Relaxed structures from a DFT study of P on N's site at the I2 stacking fault on (0001) in InN (P63mc)

They can include metastable forms and reference structures, such as a clean host or a free molecule. Learned potentials proposed many of the starting structures, and made any amorphous part.

A guest at one site (In96N95P), relaxed in r2SCAN:
192
Lattice="10.6427 -6.1446 0 0 12.2892 0 -1.7738 -1.0241 22.9259" pbc="T T T"
N 5.327 -3.076 2.142
N 8.865 -3.069 2.137
N 3.55 -0.001 2.149
N 7.1 -0.003 2.143
N 1.775 3.073 2.149
N 5.327 3.075 2.135
N 8.864 3.069 2.142
N 0.001 6.15 2.142
N 3.548 6.149 2.143
N 7.091 6.141 2.142
N 1.775 9.211 2.137
N 0 -0.001 2.153
In 8.861 -5.116 2.823
In 3.549 -2.058 2.823
In 7.095 -2.048 2.84
In 1.775 1.024 2.84
In 5.33 1.029 2.823
In 8.869 1.024 2.84
In -0.007 4.101 2.823
In 3.557 4.1 2.823
In 7.096 4.096 2.841
In 1.774 7.167 2.84
In 5.322 7.168 2.84
In 0 10.23 2.823
N 8.852 -5.111 4.985
N 3.549 -2.069 4.985
N 7.094 -2.048 5.007
N 1.775 1.024 5.018
N 5.34 1.034 4.985
N 8.87 1.024 5.006
N -0.016 4.107 4.985
N 3.566 4.106 4.985
N 7.097 4.097 5.007
N 1.775 7.166 5.007
N 5.322 7.168 5.006
N 0 10.22 4.985
In -0.03 -0.018 5.639
In 3.58 -0.018 5.64
In 1.775 3.108 5.64
In 5.324 -3.075 5.701
In 8.869 -3.072 5.7
In 7.099 0 5.701
In 5.323 3.072 5.701
In 8.868 3.07 5.701
In 0 6.147 5.701
In 3.55 6.146 5.701
In 7.093 6.144 5.701
In 1.775 9.215 5.7
N -0.044 -0.026 7.796
N 3.594 -0.026 7.796
N 1.775 3.124 7.796
N 5.323 -3.073 7.867
N 8.872 -3.074 7.87
N 7.097 -0.001 7.866
N 5.32 3.071 7.87
N 8.869 3.072 7.867
N 0.001 6.145 7.867
N 3.549 6.145 7.866
N 7.095 6.144 7.867
N 1.775 9.219 7.87
In 1.775 1.024 8.28
In 8.87 -5.121 8.569
In 3.549 -2.049 8.569
In 7.095 -2.048 8.565
In 5.323 1.024 8.569
In 8.87 1.024 8.559
In 0.001 4.096 8.569
In 3.549 4.097 8.569
In 7.097 4.097 8.566
In 1.775 7.167 8.565
In 5.322 7.168 8.559
In 0.001 10.241 8.569
N 8.787 -5.114 10.745
N 3.584 -2.123 10.746
N 7.077 -2.037 10.74
P 1.775 1.024 10.733
N 5.405 1.03 10.746
N 8.87 1.024 10.729
N 7.116 4.107 10.74
N -0.046 4.164 10.746
N 3.596 4.165 10.746
N 1.775 7.146 10.74
N 5.322 7.169 10.729
N -0.035 10.166 10.745
In 7.043 -4.072 11.456
In 1.774 -1.274 11.542
In 5.306 -1.015 11.45
In 8.822 -0.991 11.456
In 7.149 2.072 11.456
In -0.216 2.173 11.542
In 3.765 2.173 11.542
In 1.775 5.101 11.45
In 8.886 5.13 11.45
In 5.37 5.154 11.456
In -0.005 8.134 11.456
In 3.554 8.134 11.456
N 7.08 -4.084 13.632
N 5.314 -1.02 13.625
N 8.851 -1.017 13.632
N 7.111 2.061 13.632
N 1.774 5.111 13.625
N 5.34 5.128 13.632
N 8.877 5.125 13.625
N 0.003 8.173 13.632
N 3.545 8.173 13.632
N 1.774 -1.078 13.7
N -0.047 2.075 13.7
N 3.595 2.075 13.7
In 5.303 -3.068 14.332
In 0.005 0.002 14.329
In 3.543 0.002 14.328
In 7.083 0.014 14.332
In 1.774 3.067 14.328
In 8.888 3.077 14.332
In -0.005 6.126 14.332
In 3.553 6.126 14.332
In 7.109 6.158 14.332
In 8.825 -3.047 14.379
In 5.366 3.098 14.379
In 1.774 9.166 14.379
N 5.315 -3.071 16.499
N 8.855 -3.065 16.533
N 0.001 0 16.498
N 3.546 0 16.497
N 7.091 0.005 16.499
N 1.773 3.07 16.497
N 5.335 3.08 16.533
N 8.876 3.074 16.499
N -0.002 6.138 16.499
N 3.549 6.138 16.499
N 7.1 6.149 16.499
N 1.773 9.201 16.533
In 7.085 -4.096 17.204
In 1.774 -1.026 17.187
In 5.318 -1.022 17.191
In 8.863 -1.015 17.203
In -0.002 2.049 17.187
In 3.549 2.049 17.186
In 7.107 2.049 17.203
In 1.774 5.116 17.191
In 5.328 5.13 17.203
In 8.873 5.122 17.193
In -0.005 8.183 17.204
In 3.552 8.183 17.203
N 7.092 -4.098 19.367
N 1.773 -1.025 19.355
N 5.321 -1.024 19.357
N 8.867 -1.022 19.365
N 0 2.048 19.355
N 3.547 2.048 19.355
N 7.1 2.047 19.365
N 1.774 5.119 19.357
N 5.323 5.124 19.365
N 8.87 5.12 19.359
N -0.002 8.19 19.367
N 3.549 8.19 19.365
In 8.87 -3.073 20.047
In 0.001 0 20.048
In 3.546 0 20.046
In 1.773 3.07 20.046
In 5.321 3.072 20.043
In 1.774 9.217 20.047
In 5.32 -3.07 20.052
In 7.093 0 20.053
In 8.87 3.074 20.056
In 0.001 6.142 20.052
In 3.547 6.142 20.053
In 7.098 6.144 20.056
N 5.32 -3.071 22.214
N 8.87 -3.072 22.214
N 0.001 0 22.216
N 3.548 -0.002 22.213
N 7.094 -0.001 22.216
N 1.773 3.072 22.213
N 5.322 3.072 22.208
N 8.868 3.073 22.221
N 0.001 6.142 22.214
N 3.547 6.143 22.216
N 7.096 6.143 22.221
N 1.775 9.217 22.214
In 7.094 -4.095 22.9
In -1.772 -1.024 22.911
In 1.774 -1.024 22.906
In 5.322 -1.025 22.905
In 8.869 -1.023 22.904
In 0 2.048 22.906
In 3.55 2.049 22.897
In 7.092 2.047 22.904
In 1.774 5.121 22.905
In 5.32 5.117 22.904
In 0.001 8.19 22.9
In 3.549 8.191 22.904

A guest at one site (In96N95P), relaxed in r2SCAN:
192
Lattice="10.6427 -6.1446 0 0 12.2892 0 -1.7738 -1.0241 22.9259" pbc="T T T"
N 5.322 3.073 2.148
N 8.868 3.073 2.145
N 7.095 6.143 2.145
N 5.322 -3.072 2.154
N 8.87 -3.073 2.152
N -0.002 -0.001 2.16
N 3.549 0 2.151
N 7.096 -0.001 2.15
N 1.774 3.074 2.151
N 0.001 6.144 2.154
N 3.548 6.145 2.15
N 1.774 9.217 2.152
In 8.864 -5.12 2.841
In 3.548 -2.049 2.842
In 7.096 -2.05 2.841
In 1.775 1.024 2.839
In 5.323 1.024 2.839
In 8.87 1.026 2.838
In -0.001 4.097 2.842
In 3.549 4.097 2.839
In 7.097 4.097 2.839
In 1.773 7.17 2.841
In 5.324 7.168 2.838
In -0.002 10.236 2.841
N 8.861 -5.119 5.004
N 3.548 -2.053 5.006
N 7.097 -2.055 5.004
N 1.771 1.022 5.006
N 5.326 1.022 5.006
N 8.876 1.027 5.002
N -0.004 4.099 5.006
N 3.548 4.101 5.006
N 7.1 4.099 5.004
N 1.769 7.174 5.004
N 5.327 7.173 5.002
N -0.002 10.233 5.004
In 5.323 -3.071 5.703
In 8.87 -3.074 5.704
In -0.011 -0.007 5.679
In 3.548 -0.004 5.686
In 7.107 -0.006 5.68
In 1.771 3.075 5.686
In 5.326 3.075 5.686
In 8.868 3.07 5.704
In 0.002 6.145 5.703
In 7.093 6.144 5.704
In 3.548 6.158 5.68
In 1.773 9.219 5.704
N -0.026 -0.015 7.838
N 7.123 -0.015 7.839
N 3.548 6.176 7.839
N 5.324 -3.065 7.87
N 8.875 -3.077 7.871
N 3.548 -0.002 7.851
N 1.772 3.074 7.851
N 5.324 3.074 7.851
N 8.864 3.067 7.871
N 0.007 6.143 7.87
N 7.088 6.142 7.871
N 1.773 9.224 7.871
In 1.746 1.008 8.498
In 5.35 1.008 8.498
In 3.548 4.129 8.498
In 8.864 -5.126 8.565
In 3.548 -2.044 8.569
In 7.103 -2.05 8.565
In 8.875 1.019 8.566
In 0.004 4.094 8.569
In 7.092 4.094 8.57
In 1.776 7.176 8.565
In 5.32 7.176 8.566
In -0.007 10.239 8.565
N 8.868 -5.125 10.737
N 3.548 -2.044 10.745
N 7.1 -2.047 10.737
N 1.73 0.999 10.66
N 5.365 0.999 10.661
N 8.871 1.02 10.738
N 0.004 4.095 10.745
N 3.548 4.147 10.661
N 7.092 4.095 10.746
N 1.777 7.172 10.737
N 5.319 7.172 10.738
N -0.004 10.242 10.737
In 3.548 2.048 11.157
In 7.095 -4.096 11.433
In 1.771 -1.023 11.443
In 5.324 -1.023 11.443
In 8.87 -1.025 11.449
In 0 2.045 11.443
In 7.096 2.045 11.443
In 1.776 5.122 11.443
In 5.319 5.122 11.443
In 8.868 5.12 11.449
In 0 8.193 11.433
In 3.548 8.194 11.449
N 7.095 -4.096 13.602
N 1.735 -1.097 13.619
N 5.361 -1.097 13.62
N 8.852 -1.014 13.626
P 3.548 2.049 13.602
N -0.083 2.051 13.619
N 7.179 2.051 13.62
N 8.887 5.131 13.626
N 1.731 5.191 13.62
N 5.365 5.192 13.62
N 0.001 8.193 13.602
N 3.548 8.173 13.626
In 5.331 -3.127 14.33
In 8.817 -3.053 14.33
In 0.017 0.01 14.333
In 7.079 0.01 14.333
In 8.922 3.092 14.33
In 3.548 6.126 14.333
In -0.043 6.181 14.33
In 7.138 6.181 14.33
In 1.764 9.162 14.33
In 3.548 -0.252 14.407
In 1.556 3.198 14.407
In 5.54 3.199 14.407
N 5.323 -3.082 16.501
N 8.86 -3.069 16.501
N 0.003 0.002 16.503
N 7.092 0.002 16.503
N 8.878 3.076 16.501
N 3.547 6.141 16.503
N -0.007 6.151 16.501
N 7.103 6.151 16.501
N 1.772 9.208 16.501
N 3.547 -0.048 16.558
N 1.732 3.096 16.558
N 5.363 3.096 16.558
In 3.547 2.048 17.132
In 7.095 -4.096 17.207
In 1.755 -1.041 17.223
In 5.34 -1.041 17.222
In 8.868 -1.023 17.196
In -0.024 2.04 17.223
In 7.12 2.041 17.222
In 1.768 5.145 17.222
In 5.327 5.146 17.222
In 8.87 5.121 17.196
In 0 8.193 17.207
In 3.548 8.192 17.196
N 3.547 2.048 19.319
N 7.095 -4.096 19.371
N 1.766 -1.029 19.383
N 5.329 -1.029 19.382
N 8.87 -1.025 19.363
N -0.008 2.044 19.383
N 7.104 2.044 19.382
N 1.773 5.129 19.382
N 5.322 5.13 19.382
N 8.868 5.12 19.363
N 0 8.193 19.371
N 3.548 8.194 19.363
In 3.548 0.008 20.039
In 1.78 3.068 20.039
In 5.315 3.068 20.037
In 5.32 -3.077 20.065
In 8.866 -3.069 20.065
In -0.005 -0.003 20.07
In 7.1 -0.003 20.067
In 8.872 3.076 20.065
In -0.005 6.146 20.065
In 7.1 6.145 20.065
In 3.547 6.15 20.067
In 1.775 9.213 20.065
N 5.321 -3.074 22.228
N 8.868 -3.071 22.228
N -0.002 -0.001 22.232
N 3.548 0.002 22.21
N 7.096 -0.001 22.229
N 1.776 3.071 22.21
N 5.318 3.07 22.207
N 8.87 3.074 22.228
N -0.002 6.145 22.228
N 3.547 6.146 22.229
N 7.098 6.144 22.228
N 1.775 9.215 22.228
In 3.548 -4.097 22.918
In 7.095 -4.097 22.916
In -1.774 -1.024 22.922
In 1.778 -1.023 22.91
In 5.318 -1.023 22.91
In 3.548 2.048 22.907
In 0.003 2.051 22.91
In 7.092 2.05 22.906
In -1.774 5.12 22.918
In 1.773 5.117 22.91
In 5.322 5.116 22.906
In 0 8.193 22.916

A guest at one site (In96N95P), relaxed in r2SCAN:
192
Lattice="10.6427 -6.1446 0 0 12.2892 0 -1.7738 -1.0241 22.9259" pbc="T T T"
N 5.32 -3.071 2.147
N 8.868 -3.051 2.122
N 0.001 0 2.145
N 3.568 -0.009 2.122
N 7.096 0 2.144
N 1.776 3.094 2.122
N 5.324 3.073 2.147
N 8.852 3.06 2.122
N 0.001 6.142 2.147
N 3.548 6.144 2.144
N 7.077 6.135 2.122
N 1.792 9.205 2.122
In 8.841 -5.104 2.77
In 3.545 -2.047 2.842
In 7.093 -2.046 2.839
In 1.803 1.041 2.77
In 5.325 1.025 2.838
In 8.869 1.02 2.838
In 0.001 4.093 2.842
In 3.551 4.098 2.838
In 7.098 4.098 2.842
In 1.775 7.165 2.839
In 5.318 7.17 2.838
In 0.001 10.207 2.77
N 8.829 -5.097 4.923
N 1.816 1.048 4.923
N 0.001 10.193 4.923
N 3.534 -2.04 5.014
N 7.089 -2.048 5.005
N 5.326 1.03 5.005
N 8.873 1.018 5.004
N 0.001 4.08 5.014
N 3.555 4.097 5.005
N 7.11 4.104 5.014
N 1.771 7.163 5.005
N 5.318 7.174 5.004
In 0.001 0 5.422
In 5.312 -3.067 5.7
In 8.86 -3.081 5.702
In 3.546 0.013 5.703
In 7.096 0 5.694
In 1.785 3.063 5.703
In 5.332 3.078 5.7
In 8.882 3.068 5.703
In 0.001 6.134 5.7
In 3.548 6.145 5.694
In 7.098 6.158 5.702
In 1.762 9.213 5.703
N 5.297 -3.057 7.869
N 8.817 -3.009 7.874
P 0.001 0 7.874
N 3.63 0.015 7.874
N 7.096 0 7.858
N 8.841 2.995 7.874
N 1.828 3.136 7.874
N 5.348 3.087 7.869
N 0.001 6.116 7.869
N 3.548 6.145 7.858
N 7.014 6.159 7.874
N 1.802 9.14 7.874
In 3.524 -2.034 8.565
In 7.045 -2.015 8.578
In 8.867 0.963 8.578
In 5.376 1.052 8.578
In 0.001 4.068 8.565
In 3.6 4.13 8.578
In 7.12 4.111 8.565
In 1.777 7.108 8.578
In 5.268 7.197 8.578
In 8.653 -4.996 8.678
In 1.991 1.15 8.679
In 0 9.991 8.679
N 3.536 -2.041 10.742
N 0.001 4.083 10.742
N 7.108 4.104 10.742
N 8.822 -5.093 10.832
N 7.076 -2.041 10.755
N 5.338 1.038 10.755
N 8.873 1.003 10.755
N 1.823 1.052 10.833
N 3.568 4.104 10.755
N 1.77 7.148 10.755
N 5.306 7.183 10.755
N 0 10.186 10.832
In 7.049 -4.07 11.509
In 1.77 -1.022 11.463
In 5.306 -1.01 11.453
In 8.866 -1.045 11.454
In 0 2.044 11.463
In 3.595 2.076 11.509
In 7.115 2.056 11.454
In 1.778 5.1 11.453
In 5.338 5.134 11.454
In 8.873 5.123 11.463
In 0 8.139 11.509
In 3.528 8.2 11.454
N 1.773 -1.024 13.637
N 5.316 -1.019 13.626
N 8.868 -1.032 13.627
N 0 2.048 13.637
N 7.103 2.051 13.627
N 1.775 5.113 13.626
N 5.328 5.126 13.627
N 8.869 5.121 13.638
N 3.54 8.196 13.627
N 7.079 -4.087 13.668
N 3.565 2.058 13.668
N 0 8.174 13.668
In 5.304 -3.062 14.341
In 8.868 -3.076 14.337
In 0 0 14.335
In 3.545 0.002 14.335
In 7.095 0.001 14.322
In 1.774 3.069 14.335
In 5.34 3.083 14.343
In 8.872 3.074 14.337
In 0 6.124 14.341
In 3.548 6.144 14.322
In 7.098 6.147 14.337
In 1.771 9.218 14.337
N 5.316 -3.069 16.503
N 8.869 -3.074 16.501
N 0 0 16.5
N 3.547 0 16.499
N 7.095 0.001 16.488
N 1.773 3.072 16.499
N 5.328 3.076 16.505
N 8.869 3.073 16.502
N 0 6.138 16.503
N 3.548 6.144 16.488
N 7.096 6.145 16.502
N 1.773 9.218 16.501
In 7.092 -4.095 17.186
In 1.774 -1.023 17.19
In 5.322 -1.02 17.188
In 8.866 -1.025 17.187
In 0.001 2.048 17.19
In 3.55 2.05 17.182
In 7.099 2.046 17.191
In 1.777 5.119 17.188
In 5.321 5.125 17.191
In 8.869 5.121 17.193
In 0 8.189 17.186
In 3.545 8.19 17.187
N 8.868 -1.023 19.349
N 3.548 2.048 19.346
N 3.548 8.191 19.349
N 7.093 -4.096 19.353
N 1.775 -1.023 19.356
N 5.322 -1.023 19.351
N 0.002 2.048 19.356
N 7.097 2.046 19.356
N 1.775 5.12 19.351
N 5.32 5.123 19.356
N 8.869 5.121 19.359
N -0.001 8.191 19.352
In 5.318 -3.071 20.041
In 8.868 -3.07 20.037
In 0.001 0 20.046
In 3.55 0.003 20.041
In 7.096 -0.003 20.045
In 1.778 3.073 20.041
In 5.32 3.071 20.036
In 8.87 3.071 20.045
In 0 6.141 20.04
In 3.545 6.146 20.045
In 7.095 6.146 20.045
In 1.775 9.215 20.037
N 5.315 -3.069 22.205
N 8.869 -3.067 22.199
N 0.003 0.001 22.214
N 3.553 0.004 22.206
N 7.096 -0.007 22.208
N 1.78 3.075 22.206
N 5.317 3.07 22.199
N 8.869 3.069 22.213
N 0 6.138 22.205
N 3.542 6.148 22.208
N 7.093 6.146 22.213
N 1.779 9.214 22.199
In 7.094 -4.086 22.886
In 1.784 -1.029 22.886
In 5.321 -1.024 22.905
In 3.548 2.048 22.906
In 7.087 2.043 22.886
In 0.001 2.059 22.886
In -1.773 5.12 22.906
In 1.774 5.12 22.905
In 5.312 5.115 22.886
In 8.869 5.12 22.896
In 0.009 8.186 22.886
In 3.548 8.193 22.906

A guest at one site (In96N95P), relaxed in r2SCAN:
192
Lattice="10.6427 -6.1446 0 0 12.2892 0 -1.7738 -1.0241 22.9259" pbc="T T T"
In 5.328 -3.074 0.002
In 8.864 -3.069 0.007
In 7.1 -0.004 0
In 5.327 3.075 0.006
In 8.864 3.071 0.002
In 3.547 6.15 0
In 7.092 6.14 0.002
In 0.002 6.15 0.002
In 1.775 9.21 0.007
N 0.003 0.001 2.146
N 3.547 0 2.146
N 1.775 3.071 2.146
N 5.326 -3.073 2.165
N 8.869 -3.071 2.168
N 7.098 -0.002 2.162
N 5.323 3.072 2.168
N 8.867 3.072 2.165
N 0.002 6.148 2.165
N 3.548 6.147 2.162
N 7.094 6.142 2.165
N 1.776 9.215 2.168
In 8.872 -5.123 2.844
In 3.55 -2.045 2.846
In 1.776 1.024 2.841
In 5.321 1.021 2.844
In 0.005 4.096 2.846
In 3.545 4.096 2.845
In 0 10.244 2.844
In 7.096 -2.047 2.857
In 8.869 1.023 2.854
In 7.095 4.095 2.858
In 1.776 7.168 2.857
In 5.321 7.168 2.854
N 8.869 -5.121 5.01
N 3.552 -2.049 5.011
N 7.097 -2.045 5.019
N 1.776 1.025 5.007
N 5.324 1.021 5.009
N 8.867 1.023 5.016
N 0.002 4.1 5.011
N 3.547 4.099 5.009
N 7.093 4.094 5.021
N 1.778 7.167 5.019
N 5.32 7.167 5.016
N 0.001 10.24 5.01
In 5.326 -3.075 5.703
In 8.871 -3.071 5.698
In 0.002 0 5.696
In 3.55 0 5.699
In 7.095 0.001 5.713
In 1.776 3.074 5.699
In 5.315 3.068 5.7
In 8.87 3.071 5.701
In 0.001 6.149 5.703
In 3.549 6.143 5.713
In 7.095 6.145 5.701
In 1.777 9.217 5.698
N 5.336 -3.08 7.866
N 8.872 -3.068 7.862
N 0.002 0 7.859
N 3.552 -0.004 7.862
N 7.096 0 7.879
N 1.773 3.076 7.862
N 5.308 3.064 7.864
N 8.866 3.071 7.864
N 3.549 6.144 7.879
N 7.094 6.141 7.864
N 0.001 6.16 7.866
N 1.78 9.216 7.862
In 8.868 -5.119 8.545
In 3.561 -2.055 8.544
In 1.778 1.026 8.545
In 0.001 4.111 8.544
In 7.083 4.088 8.543
In 0.002 10.238 8.545
In 7.101 -2.05 8.571
In 5.318 1.021 8.572
In 8.869 1.029 8.572
In 3.544 4.094 8.572
In 1.776 7.174 8.571
In 5.326 7.165 8.572
N 8.868 -5.12 10.714
N 3.576 -2.064 10.708
N 7.105 -2.053 10.744
N 1.777 1.025 10.714
N 5.314 1.018 10.745
N 8.869 1.033 10.745
N 0.001 4.128 10.708
N 3.539 4.092 10.745
N 7.068 4.08 10.707
N 1.776 7.178 10.744
N 5.33 7.163 10.745
N 0.001 10.239 10.714
In 7.104 -4.101 11.449
In 1.801 -1.04 11.369
In 5.328 -1.032 11.443
In 8.873 -1.016 11.443
In 3.54 2.043 11.449
In 7.087 2.046 11.443
In 0.001 2.079 11.369
In 1.771 5.129 11.443
In 5.316 5.113 11.443
In 8.842 5.104 11.368
In 0.001 8.202 11.449
In 3.557 8.191 11.443
N 1.815 -1.048 13.527
N 0 2.095 13.527
N 8.828 5.096 13.527
N 7.109 -4.105 13.626
N 5.325 -1.034 13.615
N 8.875 -1.017 13.616
N 3.534 2.04 13.627
N 7.086 2.049 13.615
N 1.768 5.128 13.615
N 5.318 5.111 13.615
N 0 8.209 13.626
N 3.557 8.194 13.616
In 0 -0.001 14.034
In 5.333 -3.079 14.323
In 8.881 -3.069 14.316
In 3.546 -0.013 14.316
In 7.095 0 14.307
In 1.762 3.076 14.316
In 5.31 3.065 14.323
In 8.859 3.08 14.316
In 3.548 6.144 14.307
In 7.098 6.131 14.316
In 0 6.158 14.323
In 1.784 9.225 14.316
N 5.345 -3.086 16.493
N 8.838 -2.997 16.487
P 0 -0.001 16.479
N 3.629 -0.011 16.487
N 7.095 0 16.471
N 8.819 3.007 16.487
N 1.805 3.148 16.487
N 5.298 3.058 16.493
N 3.548 6.144 16.471
N 7.014 6.133 16.487
N 0 6.171 16.493
N 1.824 9.152 16.487
In 7.12 -4.111 17.187
In 5.376 -1.047 17.192
In 8.862 -0.967 17.192
In 3.524 2.034 17.187
In 7.049 2.012 17.192
In 5.268 5.098 17.192
In 1.782 5.178 17.192
In 0 8.221 17.187
In 3.594 8.157 17.192
In 1.991 -1.15 17.282
In 0 2.298 17.282
In 8.652 4.995 17.283
N 7.1 -4.1 19.36
N 1.816 -1.048 19.43
N 5.331 -1.028 19.363
N 8.868 -1.014 19.363
N 3.543 2.045 19.36
N 7.088 2.042 19.363
N 0 2.096 19.43
N 1.776 5.13 19.363
N 5.312 5.116 19.363
N 8.828 5.096 19.43
N 0 8.198 19.36
N 3.556 8.186 19.363
In 0 0 20.003
In 5.325 -3.074 20.057
In 8.848 -3.054 20.086
In 3.574 0.008 20.086
In 7.096 0 20.069
In 8.863 3.045 20.087
In 1.795 3.091 20.086
In 5.319 3.07 20.057
In 0 6.148 20.057
In 3.548 6.144 20.069
In 7.069 6.153 20.087
In 1.78 9.189 20.086
N 5.322 -3.073 22.224
N 8.861 -3.067 22.246
N 0.001 0 22.188
N 3.557 0.004 22.245
N 7.096 0 22.232
N 1.783 3.077 22.245
N 5.322 3.072 22.224
N 8.869 3.062 22.246
N 0 6.144 22.224
N 3.548 6.144 22.232
N 7.086 6.149 22.246
N 1.775 9.206 22.246
In -1.768 -1.021 22.901
In 1.769 -1.021 22.901
In 0.001 2.042 22.901

A guest at one site (In96N95P), relaxed in r2SCAN:
192
Lattice="10.6427 -6.1446 0 0 12.2892 0 -1.7738 -1.0241 22.9259" pbc="T T T"
N 8.819 -3.006 2.149
P 0 0.002 2.131
N 3.629 0.012 2.149
N 7.095 0.001 2.132
N 8.837 2.998 2.148
N 1.823 3.139 2.149
N 3.547 6.146 2.132
N 7.013 6.156 2.148
N 1.805 9.143 2.149
N 5.298 -3.058 2.152
N 5.344 3.087 2.152
N 0 6.12 2.152
In 3.524 -2.034 2.848
In 0 4.071 2.848
In 7.118 4.111 2.848
In 8.654 -4.995 2.941
In 7.049 -2.012 2.853
In 5.375 1.048 2.853
In 8.861 0.968 2.853
In 1.988 1.149 2.942
In 3.594 4.133 2.853
In 1.781 7.113 2.853
In 5.268 7.192 2.853
In -0.001 9.994 2.941
N 3.543 -2.045 5.02
N 7.087 -2.041 5.023
N 5.331 1.03 5.023
N 8.868 1.016 5.024
N 0 4.093 5.02
N 3.556 4.104 5.023
N 7.099 4.1 5.02
N 1.775 7.16 5.023
N 5.312 7.174 5.024
N 8.827 -5.096 5.089
N 1.815 1.049 5.09
N 0 10.195 5.089
In 5.318 -3.069 5.718
In 8.863 -3.044 5.746
In 0 0.001 5.663
In 3.574 -0.007 5.746
In 7.095 0.001 5.729
In 1.779 3.101 5.746
In 5.324 3.075 5.719
In 8.848 3.056 5.747
In 0 6.143 5.718
In 3.547 6.146 5.729
In 7.069 6.137 5.747
In 1.794 9.2 5.746
N 0 0.001 7.848
N 5.322 -3.072 7.886
N 8.869 -3.061 7.905
N 3.557 -0.003 7.905
N 7.095 0.001 7.892
N 1.774 3.084 7.905
N 5.321 3.073 7.886
N 8.86 3.069 7.905
N 0 6.147 7.886
N 3.547 6.146 7.892
N 7.087 6.141 7.906
N 1.782 9.214 7.905
In 8.874 -5.123 8.566
In 3.553 -2.05 8.595
In 7.091 -2.046 8.59
In 1.768 1.022 8.563
In 5.326 1.028 8.59
In 8.87 1.021 8.59
In 0 4.104 8.595
In 3.552 4.1 8.59
In 7.09 4.095 8.598
In 1.772 7.166 8.59
In 5.318 7.173 8.59
In 0 10.249 8.566
N 8.871 -5.121 10.742
N 1.771 1.024 10.739
N 0 10.245 10.742
N 3.549 -2.047 10.762
N 7.093 -2.047 10.758
N 5.323 1.027 10.758
N 8.869 1.024 10.758
N 0 4.099 10.762
N 3.55 4.099 10.758
N 7.093 4.097 10.765
N 1.772 7.169 10.758
N 5.32 7.171 10.758
In 1.771 -1.021 11.448
In 0 2.046 11.448
In 3.543 2.047 11.446
In 7.098 -4.098 11.451
In 5.321 -1.022 11.457
In 8.868 -1.023 11.456
In 7.096 2.048 11.46
In 1.775 5.121 11.457
In 5.321 5.124 11.46
In 8.871 5.123 11.451
In -0.001 8.199 11.451
In 3.547 8.193 11.456
N 7.095 -4.096 13.622
N 1.773 -1.021 13.62
N 5.321 -1.023 13.625
N 8.868 -1.022 13.623
N 0.001 2.048 13.62
N 3.544 2.048 13.616
N 7.095 2.048 13.63
N 1.774 5.122 13.625
N 5.32 5.123 13.63
N 8.869 5.122 13.624
N -0.001 8.195 13.622
N 3.548 8.193 13.623
In 5.32 -3.071 14.318
In 8.87 -3.07 14.313
In 0 0.002 14.321
In 3.548 0.003 14.318
In 7.095 -0.002 14.322
In 1.775 3.074 14.318
In 5.317 3.071 14.314
In 8.869 3.074 14.322
In -0.001 6.145 14.318
In 3.544 6.148 14.322
In 7.095 6.146 14.322
In 1.775 9.218 14.313
N 5.315 -3.068 16.482
N 8.869 -3.066 16.475
N 0.002 0.003 16.488
N 3.552 0.005 16.481
N 7.095 -0.006 16.485
N 1.779 3.076 16.481
N 5.315 3.07 16.475
N 8.868 3.071 16.49
N -0.001 6.14 16.482
N 3.541 6.149 16.485
N 7.092 6.147 16.49
N 1.778 9.216 16.475
In 7.094 -4.084 17.162
In 1.783 -1.028 17.162
In 5.32 -1.023 17.182
In 8.869 -1.023 17.182
In 3.546 2.049 17.182
In 7.085 2.044 17.162
In 0 2.06 17.162
In 1.773 5.121 17.182
In 5.311 5.116 17.162
In 8.869 5.122 17.173
In 0.009 8.188 17.162
In 3.547 8.195 17.182
N 7.093 -4.072 19.323
N 1.794 -1.033 19.323
N 5.321 -1.023 19.347
N 8.869 -1.025 19.348
N 3.548 2.05 19.348
N 7.076 2.037 19.323
N 0.001 2.072 19.323
N 1.773 5.121 19.347
N 5.301 5.112 19.323
N 8.869 5.122 19.349
N 0.018 8.181 19.323
N 3.546 8.195 19.348
In 5.317 -3.069 20.042
In 8.869 -3.073 20.043
In 0.03 0.019 19.97
In 3.55 0.003 20.042
In 7.094 -0.003 20.041
In 8.868 3.038 19.969
In 1.777 3.075 20.042
In 5.322 3.074 20.043
In 0 6.142 20.042
In 3.543 6.148 20.041
In 7.064 6.163 19.969
In 1.772 9.219 20.044
N 0.043 0.026 22.122
N 8.868 3.024 22.122
N 7.051 6.171 22.122
N 5.314 -3.072 22.208
N 8.869 -3.085 22.215
N 3.55 0.007 22.208
N 7.098 -0.005 22.207
N 1.78 3.073 22.208
N 5.333 3.08 22.215
N -0.004 6.14 22.208
N 3.544 6.152 22.207
N 1.761 9.225 22.215
In 8.869 5.122 22.608
In 3.538 -4.09 22.907
In 7.086 -4.103 22.904
In 1.771 -1.012 22.904
In 5.321 -1.023 22.894
In 8.868 -1.033 22.907
In 0.008 2.041 22.904
In 7.106 2.046 22.903
In 3.556 2.055 22.907
In 1.773 5.122 22.894
In 5.324 5.133 22.903
In -0.012 8.191 22.904
